Relaxed structures: P63/mmc Mo2GaC(10-10) on P42/mnm MgF2(110)

1 cell of Mo2GaC(10-10) on 2 of MgF2(110), with [1-210] along [001]; the film is strained by −0.6% and −1.0% in the plane and +1.1% along its normal. The learned potential PET-MAD placed the film on the substrate, for up to three pairs of terminations. DFT then relaxed up to 6 Å on each side of the interface, with the rest of the substrate held and the rest of the film rigid, and the same atoms of each slab alone.

The interface (10 C, 48 F, 10 Ga, 24 Mg and 20 Mo atoms), relaxed in r2SCAN+rVV10:
112
Lattice="3.0267 0 0 0 12.9721 0 0 0 48" pbc="T T F"
F 3.024 0.006 7.05
F 3.024 6.492 7.05
Mg 1.512 0.001 8.201
F 1.515 2.018 8.248
F 1.515 4.469 8.237
Mg 1.512 6.487 8.201
F 1.515 8.504 8.248
F 1.515 10.955 8.237
Mg 0.002 3.244 8.456
Mg 0.002 9.73 8.456
F 3.025 6.482 9.607
F 3.025 12.968 9.607
F 0 3.248 10.363
F 0 9.734 10.363
Mg 0 0 11.579
F 1.514 1.288 11.612
F 1.514 5.201 11.618
Mg 0 6.486 11.579
F 1.514 7.774 11.612
F 1.514 11.687 11.618
Mg 1.513 3.245 11.66
Mg 1.513 9.731 11.66
F 0 3.243 12.91
F 0 9.729 12.91
F 0 0 13.594
F 0 6.486 13.594
Mg 1.513 0 14.874
F 1.513 1.963 14.874
Mg 0 3.243 14.874
F 1.513 4.523 14.874
Mg 1.513 6.486 14.874
F 1.513 8.45 14.874
Mg 0 9.729 14.874
F 1.513 11.009 14.874
F 0 0 16.153
F 0 6.486 16.153
F 0 3.243 16.837
F 0 9.729 16.837
Mg 0 0 18.117
F 1.513 1.28 18.117
Mg 1.513 3.243 18.117
F 1.513 5.206 18.117
Mg 0 6.486 18.117
F 1.513 7.766 18.117
Mg 1.513 9.729 18.117
F 1.513 11.693 18.117
F 0 3.243 19.396
F 0 9.729 19.396
F 0 0 20.08
F 0 6.486 20.08
Mg 1.513 -0.001 21.353
F 1.513 1.976 21.387
Mg 0 3.249 21.392
F 1.513 4.538 21.361
Mg 1.513 6.485 21.35
F 1.513 8.432 21.363
Mg 0 9.722 21.391
F 1.513 10.993 21.384
F 0 12.97 22.598
F 0 6.485 22.683
F 0 3.374 23.374
F 0 9.596 23.372
F 1.513 1.276 24.442
F 1.513 11.694 24.449
Mg 3.026 0 24.551
Mg 3.026 6.483 24.618
Mg 1.513 3.223 24.705
Mg 1.513 9.744 24.702
F 1.513 5.241 24.836
F 1.513 7.726 24.828
F 3.026 3.102 25.919
F 3.026 9.853 25.918
Ga 1.512 12.955 27.253
Mo 3.026 2.052 27.979
Mo 3.026 10.886 27.982
C 1.512 3.352 28.539
C 1.512 9.583 28.539
Mo 3.025 4.386 29.545
Mo 3.025 8.55 29.544
Ga 3.025 12.955 29.61
Ga 1.512 6.468 30.281
Mo 1.512 2.12 30.398
Mo 1.512 10.816 30.399
C 3.025 3.337 31.256
C 3.025 9.599 31.257
Ga 1.512 12.953 32.142
Mo 1.512 4.444 32.228
Mo 1.512 8.493 32.229
Mo 3.025 2.068 33.051
Ga 3.025 6.468 33.066
Mo 3.025 10.867 33.053
C 1.511 3.224 33.945
C 1.512 9.712 33.947
Mo 3.026 4.38 34.84
Mo 3.024 8.555 34.84
Ga 3.025 12.954 34.826
Mo 1.51 1.987 35.665
Ga 1.512 6.469 35.664
Mo 1.51 10.945 35.67
C 3.023 3.083 36.628
C 3.023 9.847 36.629
Mo 1.512 4.342 37.404
Mo 1.512 8.593 37.406
Ga 1.516 12.954 37.854
Ga 3.021 6.468 38.068
Mo 3.026 2.163 38.415
Mo 3.026 10.769 38.416
C 1.512 3.238 39.402
C 1.511 9.698 39.405
Mo 3.026 4.594 39.839
Mo 3.025 8.347 39.838
Ga 1.516 6.468 40.974

The strained slab of P63/mmc Mo2GaC(10-10) alone (10 C, 10 Ga and 20 Mo atoms), relaxed in r2SCAN+rVV10:
40
Lattice="3.0267 0 0 0 12.9721 0 0 0 28" pbc="T T F"
Ga 1.51 12.948 7.066
Mo 3.025 1.972 8.063
Mo 3.025 10.953 8.063
C 1.511 3.275 8.549
C 1.511 9.651 8.55
Mo 3.024 4.325 9.575
Mo 3.024 8.6 9.577
Ga 3.024 12.948 9.687
Ga 1.511 6.463 10.24
Mo 1.511 2.096 10.498
Mo 1.51 10.829 10.499
C 3.024 3.317 11.325
C 3.024 9.609 11.325
Ga 1.511 12.948 12.207
Mo 1.511 4.449 12.273
Mo 1.51 8.477 12.274
Mo 3.025 2.063 13.106
Ga 3.024 6.463 13.121
Mo 3.024 10.862 13.108
C 1.51 3.219 14
C 1.511 9.706 14.002
Mo 3.025 4.375 14.895
Mo 3.023 8.55 14.895
Ga 3.024 12.948 14.881
Mo 1.509 1.982 15.72
Ga 1.511 6.463 15.719
Mo 1.509 10.94 15.725
C 3.022 3.078 16.683
C 3.022 9.842 16.683
Mo 1.511 4.337 17.459
Mo 1.511 8.588 17.461
Ga 1.515 12.949 17.909
Ga 3.021 6.463 18.123
Mo 3.025 2.157 18.47
Mo 3.025 10.764 18.471
C 1.512 3.232 19.457
C 1.51 9.692 19.46
Mo 3.025 4.589 19.894
Mo 3.024 8.341 19.893
Ga 1.515 6.463 21.029
